Relaxed structures from a DFT study of star-C4 adsorbed on Al-terminated Al3Ta(110)

They can include metastable forms and reference structures, such as a clean host or a free molecule. Learned potentials proposed many of the starting structures, and made any amorphous part.

A slab (Al66C4Ta18), relaxed in rev-vdW-DF2 with the first 48 atoms held:
88
Lattice="10.8783 0 0 -2.7196 12.8247 0 0 0 22.5" pbc="T T F"
Al 1.36 2.138 6
Al 4.079 2.138 6
Al 6.799 2.138 6
Al 9.518 2.138 6
Al -1.36 6.412 6
Al 1.36 6.412 6
Al 4.079 6.412 6
Al 6.799 6.412 6
Al -1.36 10.687 6
Al 1.36 10.687 6
Al 4.079 10.687 6
Al 6.799 10.687 6
Al 0 0 7.36
Ta 2.72 0 7.36
Al 5.439 0 7.36
Ta 8.159 0 7.36
Ta 0 4.275 7.36
Al 2.72 4.275 7.36
Ta 5.439 4.275 7.36
Al 8.159 4.275 7.36
Al 0 8.55 7.36
Ta 2.72 8.55 7.36
Al 5.439 8.55 7.36
Ta 8.159 8.55 7.36
Al 1.36 2.138 8.72
Al 4.079 2.138 8.72
Al 6.799 2.138 8.72
Al 9.518 2.138 8.72
Al -1.36 6.412 8.72
Al 1.36 6.412 8.72
Al 4.079 6.412 8.72
Al 6.799 6.412 8.72
Al -1.36 10.687 8.72
Al 1.36 10.687 8.72
Al 4.079 10.687 8.72
Al 6.799 10.687 8.72
Ta 0 0 10.079
Al 2.72 0 10.079
Ta 5.439 0 10.079
Al 8.159 0 10.079
Al 0 4.275 10.079
Ta 2.72 4.275 10.079
Al 5.439 4.275 10.079
Ta 8.159 4.275 10.079
Ta 0 8.55 10.079
Al 2.72 8.55 10.079
Ta 5.439 8.55 10.079
Al 8.159 8.55 10.079
Al 1.348 2.145 11.401
Al 4.079 2.147 11.396
Al 1.354 6.412 11.413
Al 4.07 6.419 11.416
Al 6.79 6.408 11.412
Al 9.514 6.41 11.408
Al -1.371 10.678 11.403
Al 1.359 10.68 11.396
Al 6.804 2.135 11.466
Al 9.511 2.123 11.47
Al 4.085 10.691 11.466
Al 6.792 10.699 11.472
Ta 2.683 0 12.73
Ta -0.007 4.277 12.785
Ta 5.423 4.263 12.801
Ta 8.15 8.529 12.796
Ta 2.704 8.579 12.79
Al 5.303 0.003 12.867
Ta 8.147 0.001 12.868
Al 8.16 4.27 12.941
Al 5.434 8.55 12.942
Al 2.701 4.297 12.988
Al -0.013 8.534 12.988
Al -2.704 12.821 12.961
Al 1.405 2.132 14.033
Al 3.994 2.134 14.032
Al -1.316 10.691 14.037
Al 1.274 10.694 14.03
Al -1.355 6.405 14.055
Al 1.361 6.426 14.055
Al 4.061 6.417 14.068
Al 6.782 6.401 14.067
Al 9.722 2.229 14.223
Al 7.001 10.588 14.227
Al 6.64 2.218 14.261
Al 3.922 10.609 14.258
C 3.642 12.823 14.471
C 8.258 1.316 14.992
C 5.541 11.512 14.99
C 7.699 0.001 15.061

A slab (Al66C4Ta18), relaxed in rev-vdW-DF2 with the first 48 atoms held:
88
Lattice="10.8783 0 0 -2.7196 12.8247 0 0 0 22.5" pbc="T T F"
Al 1.36 2.138 6
Al 4.079 2.138 6
Al 6.799 2.138 6
Al 9.518 2.138 6
Al -1.36 6.412 6
Al 1.36 6.412 6
Al 4.079 6.412 6
Al 6.799 6.412 6
Al -1.36 10.687 6
Al 1.36 10.687 6
Al 4.079 10.687 6
Al 6.799 10.687 6
Al 0 0 7.36
Ta 2.72 0 7.36
Al 5.439 0 7.36
Ta 8.159 0 7.36
Ta 0 4.275 7.36
Al 2.72 4.275 7.36
Ta 5.439 4.275 7.36
Al 8.159 4.275 7.36
Al 0 8.55 7.36
Ta 2.72 8.55 7.36
Al 5.439 8.55 7.36
Ta 8.159 8.55 7.36
Al 1.36 2.138 8.72
Al 4.079 2.138 8.72
Al 6.799 2.138 8.72
Al 9.518 2.138 8.72
Al -1.36 6.412 8.72
Al 1.36 6.412 8.72
Al 4.079 6.412 8.72
Al 6.799 6.412 8.72
Al -1.36 10.687 8.72
Al 1.36 10.687 8.72
Al 4.079 10.687 8.72
Al 6.799 10.687 8.72
Ta 0 0 10.079
Al 2.72 0 10.079
Ta 5.439 0 10.079
Al 8.159 0 10.079
Al 0 4.275 10.079
Ta 2.72 4.275 10.079
Al 5.439 4.275 10.079
Ta 8.159 4.275 10.079
Ta 0 8.55 10.079
Al 2.72 8.55 10.079
Ta 5.439 8.55 10.079
Al 8.159 8.55 10.079
Al 1.364 2.141 11.412
Al 9.514 2.142 11.412
Al 1.363 6.412 11.399
Al 9.514 6.411 11.396
Al -1.359 10.688 11.398
Al 1.354 10.689 11.399
Al 4.081 10.688 11.396
Al 6.803 10.686 11.393
Al 4.069 2.137 11.478
Al 6.812 2.137 11.476
Al 4.079 6.405 11.476
Al 6.8 6.404 11.478
Ta 5.439 4.222 12.756
Ta 0.001 4.309 12.807
Ta 2.699 8.564 12.784
Ta 8.179 8.557 12.774
Ta -0.018 12.792 12.756
Ta 5.457 12.787 12.755
Al -0.002 8.595 12.938
Al 5.44 8.59 12.905
Al 2.722 12.769 12.9
Al 8.158 12.802 12.976
Al 2.706 4.26 13.296
Al 8.172 4.262 13.306
Al -1.321 6.486 14.018
Al 1.321 6.487 14.02
Al -1.361 10.687 14.043
Al 4.093 10.676 14.046
Al 6.797 10.675 14.036
Al 1.296 2.103 14.053
Al 9.583 2.102 14.053
Al 1.349 10.688 14.054
Al 3.878 1.854 14.257
Al 7.003 1.854 14.255
Al 4.03 6.787 14.326
Al 6.849 6.793 14.33
C 4.208 4.888 14.566
C 6.664 4.896 14.569
C 5.441 2.764 14.874
C 5.438 4.185 14.953
